Relaxed structures from a DFT study of these cases:
- an O vacancy near the interface of Al2O3 on Al0.25Ga0.75N(0001)
- an O vacancy with added 2 F near the interface of Al2O3 on Al0.25Ga0.75N(0001)

They can include metastable forms and reference structures, such as a clean host or a free molecule. Learned potentials proposed many of the starting structures, and made any amorphous part.

A periodic cell (Al71F2Ga56H4N75O78), relaxed in r2SCAN:
286
Lattice="11.4785 0 0 -0.4415 11.47 0 -0.3357 -0.4538 23.5157" pbc="T T T"
N 3.504 0.894 0.049
N 7.892 5.47 0.025
N 5.607 3.135 0.084
N 2.555 4.005 0.12
N 10.973 4.788 0.076
N 4.768 6.29 0.12
N 0.373 1.692 0.213
N 8.737 2.373 0.17
N 6.947 8.609 0.159
N 0.843 10.145 0.17
N 6.545 0.157 0.338
N 1.763 7.09 0.262
N 10.101 7.867 0.289
N 3.942 9.35 0.268
N 9.131 10.923 0.34
Ga 2.198 2.195 0.741
Ga 10.488 3.012 0.745
Ga 7.369 3.692 0.704
Ga 4.366 4.473 0.725
Ga 6.568 6.76 0.734
Al 5.191 1.447 0.768
Ga 1.24 5.257 0.784
Ga 9.617 6.005 0.759
Al 3.533 7.559 0.803
Ga 2.606 10.649 0.839
Al 8.289 0.703 0.904
Ga 0.414 8.369 0.891
Ga 8.693 9.091 0.878
Al 5.677 9.833 0.858
Ga 10.956 11.368 0.856
N 5.183 1.384 2.703
N 2.167 2.171 2.714
N 10.527 2.974 2.702
N 7.418 3.727 2.692
N 4.334 4.495 2.704
N 1.252 5.307 2.742
N 9.631 6.021 2.725
N 6.547 6.795 2.703
N 3.422 7.552 2.706
N 5.676 9.884 2.747
N 8.25 0.677 2.778
N 0.418 8.31 2.812
N 8.745 9.085 2.799
N 2.574 10.673 2.776
N 10.956 11.38 2.786
Ga 5.65 3.197 3.314
Ga 2.568 3.985 3.332
Ga 7.854 5.507 3.34
Ga 4.777 6.28 3.334
Al 6.513 0.174 3.355
Al 3.457 0.94 3.368
Ga 0.377 1.712 3.369
Ga 8.751 2.473 3.359
Ga 10.963 4.753 3.367
Al 1.71 7.04 3.369
Ga 10.085 7.803 3.377
Ga 6.971 8.571 3.393
Ga 3.891 9.349 3.355
Ga 0.822 10.123 3.419
Ga 9.171 10.884 3.405
N 6.531 0.172 5.252
N 3.415 0.899 5.276
N 0.323 1.725 5.323
N 8.796 2.473 5.317
N 5.657 3.213 5.276
N 2.556 3.978 5.289
N 10.938 4.707 5.33
N 7.827 5.545 5.298
N 4.812 6.313 5.296
N 1.682 7.033 5.267
N 10.047 7.835 5.327
N 7.004 8.557 5.347
N 3.854 9.38 5.305
N 0.837 10.126 5.358
N 9.181 10.832 5.354
Ga 8.294 0.677 5.931
Ga 5.19 1.429 5.908
Al 10.514 2.961 5.949
Ga 7.426 3.734 5.91
Ga 4.333 4.507 5.884
Ga 1.235 5.254 5.944
Ga 9.618 6.024 5.917
Al 6.544 6.802 5.902
Ga 3.445 7.574 5.915
Ga 0.36 8.321 5.936
Al 8.745 9.079 5.932
Ga 5.647 9.86 5.92
Al 2.566 10.628 5.933
Ga -0.081 -0.082 5.966
Ga 2.11 2.196 5.951
N 4.279 4.494 7.826
N 6.543 6.803 7.79
N 8.761 9.091 7.827
N 2.578 10.602 7.832
N -0.051 -0.053 7.923
N 8.292 0.702 7.889
N 5.171 1.442 7.859
N 2.067 2.227 7.927
N 10.507 2.904 7.859
N 7.448 3.698 7.865
N 1.26 5.223 7.921
N 9.627 6.009 7.859
N 3.442 7.618 7.866
N 0.356 8.311 7.884
N 5.595 9.869 7.868
Ga 5.637 3.233 8.436
Ga 4.768 6.297 8.411
Ga 6.971 8.61 8.445
Ga 6.509 0.187 8.51
Ga 3.405 0.919 8.514
Al 0.339 1.687 8.541
Al 8.756 2.447 8.46
Al 2.582 3.969 8.476
Ga 10.916 4.719 8.504
Ga 7.848 5.521 8.465
Ga 1.688 7.05 8.505
Ga 10.066 7.788 8.508
Al 3.865 9.371 8.476
Ga 0.816 10.091 8.534
Ga 9.201 10.878 8.5
N 8.781 2.464 10.344
N 4.771 6.279 10.328
N 5.607 3.266 10.373
N 2.658 3.979 10.386
N 7.816 5.532 10.413
N 6.94 8.688 10.379
N 3.857 9.405 10.373
N 9.215 10.875 10.444
N 6.462 0.198 10.477
N 3.371 0.886 10.487
N 0.307 1.679 10.489
N 10.882 4.695 10.477
N 1.695 7.029 10.478
N 10.064 7.754 10.455
N 0.852 10.042 10.499
Ga 7.408 3.711 10.911
Ga 1.242 5.201 10.886
Ga 5.125 1.514 11.039
Al 10.463 2.928 11.037
Al 4.388 4.563 10.977
Ga 6.505 6.855 10.963
Ga 3.496 7.587 10.986
Ga 8.747 9.099 11.003
Al 5.596 9.895 10.998
Ga 8.286 0.68 11.061
Ga 2.087 2.229 11.063
Ga 0.341 8.255 11.144
Al 2.554 10.592 11.111
Ga -0.061 -0.187 11.177
Ga 9.542 6.005 11.177
H 8.339 0.694 12.594
O 7.333 3.354 12.744
O 4.754 4.773 12.729
O 1.184 5.003 12.718
O 6.586 7.316 12.733
O 5.325 9.868 12.736
O 3.846 7.439 12.795
O 9.049 8.943 12.825
O 4.721 2.046 12.856
O 10.409 2.979 12.862
O 2.582 10.764 12.909
O 1.862 2.437 12.98
O 8.998 6.09 13.005
O 0.225 7.877 13.049
O -0.26 10.72 12.979
Al 5.687 3.408 13.611
Al 8.143 7.625 13.569
Al 8.764 2.837 13.723
Al 0.511 3.58 13.66
Al 5.301 8.25 13.708
Al 3.962 5.985 13.829
Al 0.838 6.38 13.782
Al 4.157 10.695 13.829
Al 10.553 9.189 13.943
Al 3.304 2.201 13.992
Al 1.125 11.162 14.174
O 8.662 1.278 14.613
O -0.359 5.347 14.586
O 2.379 6.164 14.693
O 5.524 0.382 14.797
O 4.11 3.624 14.821
Al 9.328 5.684 14.799
O 6.934 8.541 14.762
O 5.079 6.745 14.933
O 4.221 9.276 14.878
O 3.068 0.709 14.98
O 0.408 0.806 15.033
O 9.001 3.931 15.034
O 9.564 7.586 14.986
O 6.637 2.917 15.088
O 0.721 9.662 15.117
O 9.446 10.185 15.107
Al 10.139 0.436 15.244
Al 7.017 1.085 15.418
O 0.856 3.353 15.391
O 7.498 5.841 15.525
Al 7.975 9.53 15.841
Al 6.477 7.218 16.034
Al 7.481 4.131 16.174
Al 4.485 0.749 16.324
Al -0.132 4.727 16.323
O 7.249 11.009 16.407
Al 0.531 1.928 16.522
Al 2.327 6.346 16.465
Al 4.354 3.894 16.578
Al 3.992 9.01 16.573
O 2.458 8.103 16.736
O 10.291 1.264 16.77
O 9.734 5.641 16.752
Al 0.946 9.121 16.765
Al 9.591 7.425 16.922
O 6.12 1.342 17.016
O 3.786 2.284 17.046
O 0.724 6.09 16.958
O 7.944 8.162 16.988
O 5.929 4.428 17.256
O 3.3 5.154 17.334
O 5.258 7.912 17.256
O 10.75 8.761 17.265
O 3.914 10.661 17.277
O -0.231 3.393 17.535
O 8.461 3.68 17.666
Al 7.134 0.31 17.918
Al 9.602 2.372 17.941
O 1.504 1.349 17.956
O 1.5 9.821 18.361
Al 9.05 5.197 18.566
O 8.473 1.093 18.655
Al 3.235 2.225 18.722
O 9.649 6.966 18.789
Al 10.306 9.282 18.922
Al 5.016 7.602 19.002
Al 1.525 -0.04 19.082
Al 5.865 4.462 19.09
O 5.865 10.737 19.073
O 2.102 3.589 19.183
O 3.665 8.754 19.237
Al 4.045 10.581 19.195
O -0.623 10.965 19.158
Al 0.287 3.33 19.319
Al 2.915 5.221 19.278
O 8.7 10.017 19.251
O 3.356 0.531 19.421
O 4.769 3.063 19.435
O 4.681 5.903 19.427
O 1.694 6.56 19.382
O 10.552 2.05 19.465
O 10.616 4.771 19.521
Al 1.854 8.376 19.53
Al 9.844 0.4 19.569
O 7.519 5.041 19.648
Al -0.212 6.521 19.601
Al 7.093 9.677 19.734
O 6.45 8.1 19.823
O 0.015 8.325 19.833
O 1.542 -0.186 21.056
O 6.709 1.826 21.234
O 0.561 3.49 21.208
O 3.05 5.042 21.172
O 3.931 10.577 21.187
O 9.342 0.532 21.301
O 1.921 8.724 21.338
O 3.402 2.19 21.447
Al 5.195 2.662 21.369
O 5.685 4.351 21.364
O 10.855 6.258 21.417
F 8.404 7.536 21.354
O 8.917 3.667 21.474
Al 7.445 4.766 21.526
O 4.652 7.68 21.541
O 7.188 9.802 21.506
Al 3.165 0.411 21.593
Al 10.584 4.431 21.656
Al 4.579 5.819 21.712
F 6.541 6.358 21.66
Al 6.52 8.112 21.734
O 10.204 9.392 21.673
Al 8.327 1.955 21.794
Al 2.251 3.569 21.755
Al 0.515 9.76 21.788
Al 3.567 8.989 21.917
Al 9.965 7.629 22.007
Al 8.758 10.415 22.035
H 0.034 1.213 22.707
H 6.247 -0.293 22.828
H 1.377 6.65 22.757

A periodic cell (Al71F2Ga56H4N75O78), relaxed in HSE06:
286
Lattice="11.4785 0 0 -0.4415 11.47 0 -0.3357 -0.4538 23.5157" pbc="T T T"
N 7.891 5.476 0.033
N 3.508 0.904 0.053
N 5.608 3.146 0.094
N 2.558 4.014 0.119
N 10.977 4.798 0.083
N 4.768 6.301 0.131
N 0.378 1.702 0.223
N 8.743 2.383 0.18
N 6.95 8.618 0.164
N 0.85 10.156 0.18
N 6.548 0.167 0.346
N 1.765 7.102 0.272
N 10.107 7.879 0.289
N 3.945 9.36 0.268
N 9.136 10.933 0.34
Ga 2.204 2.206 0.745
Ga 7.371 3.7 0.711
Ga 4.365 4.482 0.73
Ga 6.57 6.77 0.735
Al 5.194 1.457 0.773
Ga 10.493 3.022 0.752
Ga 1.245 5.268 0.787
Ga 9.619 6.015 0.758
Al 3.536 7.571 0.811
Ga 2.613 10.661 0.843
Al 8.293 0.712 0.908
Ga 0.418 8.379 0.897
Ga 8.697 9.103 0.878
Al 5.68 9.842 0.862
Ga 10.96 11.379 0.862
N 5.185 1.395 2.708
N 2.171 2.183 2.718
N 10.531 2.985 2.708
N 7.421 3.736 2.697
N 4.337 4.505 2.708
N 1.256 5.316 2.745
N 9.634 6.032 2.726
N 6.549 6.806 2.705
N 3.426 7.564 2.712
N 8.255 0.686 2.782
N 0.42 8.322 2.817
N 8.749 9.095 2.8
N 5.679 9.893 2.75
N 2.578 10.684 2.779
N 10.959 11.39 2.79
Ga 5.653 3.208 3.316
Ga 2.573 3.996 3.336
Ga 7.857 5.518 3.34
Ga 4.781 6.291 3.335
Al 6.516 0.184 3.354
Al 3.46 0.95 3.37
Ga 0.381 1.721 3.371
Ga 8.754 2.483 3.361
Ga 10.966 4.765 3.369
Al 1.713 7.05 3.372
Ga 10.087 7.813 3.379
Ga 6.976 8.58 3.393
Ga 3.893 9.362 3.358
Ga 0.826 10.134 3.422
Ga 9.174 10.892 3.407
N 6.535 0.182 5.252
N 3.418 0.91 5.278
N 0.326 1.735 5.325
N 8.797 2.483 5.318
N 5.659 3.224 5.278
N 2.56 3.989 5.292
N 10.941 4.719 5.332
N 7.83 5.555 5.298
N 4.815 6.324 5.298
N 1.685 7.044 5.271
N 10.051 7.845 5.329
N 7.006 8.568 5.347
N 3.857 9.391 5.307
N 0.839 10.137 5.36
N 9.185 10.843 5.356
Ga 8.298 0.687 5.93
Ga 5.193 1.44 5.906
Al 10.517 2.972 5.947
Ga 7.429 3.746 5.91
Ga 4.336 4.518 5.885
Ga 1.238 5.263 5.944
Ga 9.619 6.035 5.918
Al 6.548 6.813 5.902
Ga 3.449 7.586 5.915
Ga 0.364 8.332 5.936
Al 8.749 9.089 5.933
Ga 5.65 9.871 5.918
Al 2.569 10.639 5.932
Ga -0.077 -0.07 5.968
Ga 2.111 2.208 5.952
N 4.282 4.505 7.826
N 6.546 6.814 7.791
N 8.763 9.103 7.828
N 2.581 10.614 7.831
N -0.047 -0.042 7.923
N 8.295 0.713 7.888
N 5.173 1.453 7.857
N 2.07 2.238 7.926
N 10.51 2.916 7.857
N 7.448 3.711 7.864
N 1.262 5.235 7.921
N 9.629 6.02 7.859
N 3.445 7.629 7.866
N 0.359 8.322 7.884
N 5.598 9.882 7.866
Ga 5.638 3.244 8.435
Ga 4.771 6.307 8.41
Ga 6.972 8.622 8.441
Ga 6.511 0.198 8.507
Ga 3.407 0.93 8.511
Al 0.341 1.699 8.54
Al 8.759 2.46 8.454
Al 2.584 3.981 8.475
Ga 10.919 4.729 8.502
Ga 7.852 5.532 8.463
Ga 1.692 7.062 8.504
Ga 10.069 7.8 8.505
Al 3.869 9.383 8.471
Ga 0.82 10.101 8.533
Ga 9.204 10.892 8.499
N 8.783 2.481 10.335
N 4.776 6.288 10.328
N 5.608 3.277 10.37
N 2.659 3.99 10.384
N 7.817 5.544 10.411
N 6.944 8.701 10.375
N 3.86 9.416 10.367
N 9.219 10.887 10.444
N 6.466 0.211 10.473
N 3.373 0.898 10.482
N 0.31 1.69 10.489
N 10.884 4.709 10.472
N 1.699 7.039 10.476
N 10.068 7.766 10.451
N 0.855 10.051 10.497
Ga 7.409 3.724 10.908
Ga 1.243 5.211 10.883
Ga 8.291 0.698 11.048
Ga 5.127 1.524 11.031
Al 10.465 2.942 11.03
Al 4.39 4.572 10.977
Ga 6.508 6.87 10.962
Ga 3.501 7.599 10.977
Ga 8.751 9.111 11.001
Al 5.598 9.909 10.992
Ga 2.09 2.24 11.062
Ga 0.345 8.264 11.142
Al 2.557 10.605 11.105
Ga -0.056 -0.177 11.174
Ga 9.542 6.018 11.173
H 8.351 0.74 12.587
O 7.329 3.363 12.738
O 4.745 4.777 12.736
O 1.177 5.009 12.713
O 6.595 7.339 12.728
O 5.322 9.889 12.73
O 4.727 2.046 12.846
O 3.861 7.461 12.783
O 9.059 8.953 12.822
O 10.408 2.988 12.855
O 2.583 10.775 12.902
O 1.871 2.447 12.98
O 9.001 6.108 13.002
O 0.232 7.882 13.046
O -0.251 10.729 12.978
Al 5.686 3.406 13.612
Al 8.152 7.639 13.567
Al 8.758 2.845 13.719
Al 0.509 3.586 13.655
Al 5.312 8.274 13.701
Al 3.976 6.017 13.815
Al 0.841 6.383 13.779
Al 4.153 10.712 13.829
Al 10.561 9.198 13.939
Al 3.315 2.191 13.983
Al 1.128 11.16 14.176
O 8.674 1.284 14.61
O -0.358 5.358 14.58
O 2.392 6.171 14.678
O 5.533 0.392 14.795
O 4.128 3.592 14.826
Al 9.33 5.697 14.795
O 6.945 8.556 14.757
O 5.088 6.771 14.923
O 4.23 9.293 14.874
O 3.085 0.699 14.97
O 0.422 0.805 15.044
O 8.999 3.947 15.022
O 9.561 7.598 14.986
O 6.657 2.92 15.079
O 0.72 9.66 15.118
O 9.459 10.196 15.102
Al 10.15 0.446 15.243
Al 7.028 1.09 15.412
O 0.837 3.357 15.386
O 7.499 5.853 15.535
Al 7.993 9.536 15.833
Al 6.484 7.237 16.026
Al 7.49 4.14 16.167
Al 4.5 0.749 16.323
Al -0.132 4.735 16.316
O 7.265 11.015 16.397
Al 0.533 1.938 16.526
Al 2.338 6.346 16.452
Al 4.359 3.883 16.579
Al 3.997 9.015 16.566
O 9.74 5.644 16.744
O 2.465 8.106 16.727
O 10.3 1.279 16.764
Al 0.945 9.11 16.762
O 0.733 6.099 16.932
Al 9.588 7.425 16.925
O 6.133 1.34 17.008
O 7.948 8.175 16.983
O 3.794 2.275 17.057
O 5.932 4.419 17.252
O 3.302 5.147 17.324
O 5.262 7.921 17.254
O 10.748 8.761 17.271
O 3.921 10.662 17.278
O -0.223 3.405 17.539
O 8.471 3.686 17.659
Al 7.147 0.307 17.907
Al 9.61 2.379 17.939
O 1.505 1.363 17.967
O 1.491 9.818 18.36
O 8.483 1.093 18.644
Al 9.053 5.191 18.568
Al 3.239 2.232 18.731
O 9.645 6.951 18.782
Al 10.32 9.303 18.922
Al 5.016 7.613 19
Al 1.534 -0.035 19.082
Al 5.861 4.471 19.08
O 5.874 10.745 19.068
O 2.107 3.595 19.195
O 3.663 8.76 19.242
Al 4.05 10.584 19.192
O -0.617 10.982 19.163
Al 0.29 3.337 19.322
Al 2.917 5.229 19.276
O 8.712 10.024 19.269
O 3.36 0.533 19.42
O 4.768 3.08 19.444
O 4.68 5.914 19.411
O 1.687 6.566 19.375
O 10.55 2.062 19.464
O 10.618 4.774 19.527
Al 1.848 8.38 19.532
Al 9.847 0.412 19.573
O 7.514 5.026 19.649
Al -0.221 6.524 19.602
Al 7.099 9.69 19.742
O 6.441 8.121 19.829
O 0.006 8.325 19.835
O 1.553 -0.179 21.059
O 6.717 1.874 21.245
O 0.564 3.501 21.21
O 3.051 5.056 21.171
O 3.933 10.582 21.187
O 9.337 0.545 21.303
O 1.92 8.731 21.338
O 3.407 2.196 21.449
Al 5.194 2.685 21.383
O 5.673 4.376 21.383
O 10.848 6.266 21.417
F 8.417 7.58 21.351
O 8.922 3.681 21.488
Al 7.438 4.764 21.53
O 4.657 7.682 21.549
O 7.188 9.817 21.512
Al 3.172 0.417 21.595
Al 2.255 3.58 21.75
Al 10.587 4.441 21.661
Al 4.573 5.83 21.727
F 6.569 6.372 21.659
Al 6.523 8.122 21.738
O 10.22 9.412 21.685
Al 8.332 1.972 21.806
Al 0.526 9.776 21.802
Al 3.568 8.993 21.913
Al 9.974 7.646 22.006
Al 8.763 10.425 22.034
H 0.037 1.224 22.719
H 6.252 -0.288 22.837
H 1.384 6.665 22.769

A periodic cell (Al71FGa56H4N75O79, charge -1), relaxed in r2SCAN:
286
Lattice="11.4785 0 0 -0.4415 11.47 0 -0.3357 -0.4538 23.5157" pbc="T T T"
N 3.499 0.898 0.02
N 5.58 3.181 0.047
N 2.539 4.006 0.097
N 10.96 4.786 0.063
N 7.852 5.497 0.077
N 0.8 10.094 0.077
N 0.359 1.681 0.194
N 8.727 2.4 0.155
N 4.726 6.298 0.234
N 6.933 8.594 0.195
N 6.538 0.168 0.322
N 1.744 7.085 0.28
N 10.052 7.837 0.325
N 3.955 9.334 0.265
N 9.11 10.922 0.338
Al 5.178 1.463 0.728
Ga 2.183 2.191 0.706
Ga 10.483 3.014 0.728
Ga 7.354 3.722 0.683
Ga 4.32 4.468 0.762
Ga 1.218 5.252 0.772
Ga 9.593 5.986 0.785
Ga 6.555 6.766 0.791
Ga 0.361 8.352 0.85
Ga 2.568 10.631 0.754
Ga 10.955 11.343 0.803
Al 8.285 0.724 0.882
Al 3.492 7.579 0.851
Ga 8.68 9.087 0.898
Al 5.673 9.838 0.861
N 5.171 1.396 2.676
N 2.152 2.174 2.693
N 10.515 2.973 2.694
N 7.396 3.728 2.689
N 4.313 4.492 2.729
N 1.238 5.306 2.741
N 6.527 6.801 2.747
N 3.397 7.563 2.739
N 2.552 10.673 2.722
N 8.238 0.686 2.763
N 9.617 6.011 2.753
N 0.395 8.308 2.795
N 8.728 9.09 2.819
N 5.663 9.896 2.751
N 10.947 11.375 2.751
Al 6.501 0.187 3.34
Al 3.44 0.938 3.33
Ga 0.364 1.703 3.344
Ga 8.737 2.479 3.347
Ga 5.637 3.197 3.317
Ga 2.544 3.98 3.333
Ga 4.753 6.285 3.349
Ga 3.869 9.369 3.345
Ga 10.953 4.747 3.369
Ga 7.838 5.503 3.352
Al 1.681 7.043 3.368
Ga 10.07 7.802 3.375
Ga 6.954 8.582 3.405
Ga 0.807 10.118 3.39
Ga 9.163 10.893 3.388
N 6.518 0.181 5.242
N 3.402 0.9 5.251
N 0.31 1.725 5.308
N 8.782 2.479 5.311
N 5.643 3.217 5.279
N 2.54 3.979 5.291
N 10.927 4.706 5.335
N 7.812 5.546 5.311
N 4.794 6.316 5.311
N 1.664 7.035 5.269
N 10.033 7.837 5.33
N 3.838 9.39 5.299
N 0.824 10.128 5.34
N 9.169 10.84 5.344
N 6.987 8.564 5.359
Ga 8.283 0.683 5.922
Ga 5.172 1.433 5.9
Ga 2.095 2.195 5.94
Al 10.502 2.961 5.944
Ga 7.414 3.735 5.915
Ga 4.316 4.509 5.886
Ga 1.22 5.255 5.947
Ga 9.606 6.025 5.918
Al 6.53 6.806 5.907
Ga 3.427 7.582 5.913
Ga 0.346 8.326 5.931
Al 8.734 9.086 5.926
Ga 5.631 9.87 5.915
Al 2.549 10.635 5.92
Ga 11.387 -0.079 5.955
N 4.265 4.499 7.829
N 6.532 6.808 7.797
N 8.751 9.097 7.821
N 2.567 10.61 7.82
N -0.062 -0.049 7.914
N 8.281 0.71 7.883
N 5.156 1.45 7.853
N 2.054 2.232 7.919
N 10.494 2.908 7.856
N 7.435 3.702 7.871
N 1.248 5.227 7.923
N 9.617 6.011 7.862
N 3.43 7.626 7.867
N 0.346 8.314 7.88
N 5.583 9.879 7.865
Ga 5.623 3.241 8.441
Ga 4.756 6.301 8.415
Ga 6.962 8.619 8.441
Ga 6.498 0.198 8.505
Ga 3.391 0.926 8.508
Al 0.325 1.692 8.538
Al 8.746 2.452 8.464
Al 2.568 3.974 8.48
Ga 10.906 4.722 8.512
Ga 7.841 5.525 8.471
Ga 1.676 7.052 8.508
Ga 10.055 7.793 8.506
Al 3.852 9.381 8.471
Ga 0.807 10.094 8.528
Ga 9.189 10.883 8.495
N 8.77 2.471 10.348
N 4.765 6.282 10.335
N 5.594 3.28 10.377
N 2.646 3.985 10.389
N 7.813 5.537 10.42
N 10.056 7.758 10.45
N 6.935 8.699 10.374
N 3.85 9.419 10.369
N 9.2 10.881 10.437
N 6.452 0.213 10.47
N 3.359 0.896 10.476
N 0.292 1.687 10.483
N 10.874 4.698 10.484
N 1.691 7.027 10.48
N 0.849 10.044 10.486
Ga 7.397 3.718 10.922
Ga 1.231 5.201 10.913
Ga 5.11 1.525 11.037
Al 4.371 4.569 10.997
Ga 6.502 6.865 10.961
Ga 3.49 7.6 10.978
Ga 8.745 9.105 11.012
Al 5.593 9.908 10.987
Ga 8.276 0.687 11.064
Ga 2.072 2.235 11.064
Al 10.451 2.933 11.057
Ga 0.334 8.257 11.146
Al 2.544 10.606 11.112
Ga -0.071 -0.183 11.163
Ga 9.54 6.01 11.19
H 8.325 0.698 12.599
O 1.167 4.979 12.742
O 6.613 7.328 12.726
O 5.349 9.893 12.727
O 4.699 2.056 12.843
O 7.307 3.366 12.752
O 4.706 4.779 12.761
O 3.871 7.478 12.778
O 9.069 8.942 12.827
O 10.382 2.978 12.877
O -0.265 10.708 12.933
O 2.588 10.803 12.907
O 1.849 2.433 12.969
O 9.015 6.086 13.025
O 0.212 7.838 13.02
Al 5.656 3.405 13.636
Al 8.172 7.626 13.572
Al 0.498 3.541 13.711
Al 5.336 8.27 13.698
Al 8.73 2.843 13.75
Al 3.949 6.044 13.828
Al 0.811 6.362 13.797
Al 4.16 10.701 13.814
Al 3.28 2.189 13.989
Al 10.591 9.182 13.966
Al 1.062 11.192 14.165
O 8.621 1.281 14.644
O -0.358 5.292 14.615
O 2.371 6.226 14.686
O 5.45 0.418 14.806
Al 9.337 5.682 14.838
O 6.97 8.543 14.756
O 0.31 0.908 14.894
O 4.105 3.552 14.861
O 5.101 6.769 14.912
O 4.25 9.287 14.855
O 2.994 0.752 15.014
O 9.633 7.583 14.995
O 0.671 9.639 15.032
O 6.643 2.91 15.082
O 8.995 3.933 15.058
O 9.435 10.197 15.108
Al 10.107 0.452 15.246
Al 6.961 1.084 15.433
O 0.921 3.327 15.445
O 7.507 5.841 15.524
Al 7.981 9.544 15.858
Al 6.508 7.229 16.016
Al 7.458 4.129 16.179
Al 4.402 0.781 16.366
Al -0.097 4.705 16.358
O 7.17 10.992 16.389
Al 2.281 6.466 16.46
Al 3.995 9.032 16.543
Al 0.547 1.845 16.569
Al 4.258 3.895 16.611
O 2.423 8.229 16.73
O 10.315 1.195 16.82
O 9.733 5.676 16.805
Al 0.965 9.47 16.816
F 1.34 -0.179 16.937
O 0.698 6.119 16.94
Al 9.704 7.483 16.927
O 6.052 1.341 17.03
O 8.007 8.159 16.977
O 3.686 2.296 17.187
O 5.881 4.41 17.218
O 5.293 7.955 17.213
O 3.257 5.229 17.285
O 10.829 8.841 17.335
O 3.889 10.66 17.277
O -0.276 3.363 17.525
O 8.443 3.685 17.656
Al 7.06 0.272 17.916
Al 9.557 2.357 17.939
O 1.344 1.652 18.483
O 8.413 1.058 18.607
Al 9.103 5.213 18.552
O 1.637 9.807 18.593
O 9.746 7.083 18.844
Al 3.256 2.296 18.933
Al 5.089 7.579 18.939
Al 5.904 4.538 19.035
Al 10.282 9.225 19.008
O 5.832 10.672 19.075
Al 1.493 -0.041 19.152
O 8.661 10.005 19.227
Al 3.988 10.531 19.195
O -0.657 10.938 19.246
Al 0.363 3.148 19.276
O 2.172 3.735 19.281
Al 2.938 5.316 19.255
O 4.68 5.916 19.315
O 3.759 8.678 19.311
O 1.683 6.595 19.376
O 3.395 0.539 19.459
O 10.395 2.086 19.508
O 10.664 4.786 19.518
Al 9.782 0.384 19.557
O 4.843 3.179 19.552
O 7.535 5.116 19.57
Al 1.935 8.362 19.592
Al -0.175 6.543 19.679
Al 7.073 9.617 19.728
O 6.513 8.002 19.808
O 0.084 8.412 20.009
O 1.563 -0.317 21.081
O 6.705 1.962 21.245
O 0.55 3.404 21.201
O 3.04 5.104 21.224
O 3.952 10.526 21.195
O 9.252 0.509 21.296
O 3.405 2.216 21.394
Al 5.239 2.854 21.418
O 10.822 6.261 21.45
O 2.034 8.578 21.401
O 8.909 3.757 21.474
O 5.8 4.679 21.455
Al 7.593 5.046 21.51
O 7.197 9.684 21.504
Al 3.174 0.382 21.551
Al 10.601 4.417 21.591
O 8.025 6.839 21.61
O 4.837 7.56 21.625
Al 0.459 9.527 21.639
Al 2.237 3.581 21.707
O 9.996 9.194 21.65
Al 8.33 2.031 21.765
Al 6.631 7.988 21.756
Al 4.484 5.819 21.885
Al 3.67 8.919 21.908
Al 9.647 7.442 22.008
Al 8.721 10.385 22.033
H 0.029 1.206 22.687
H 6.231 -0.3 22.811
H 1.381 6.665 22.774
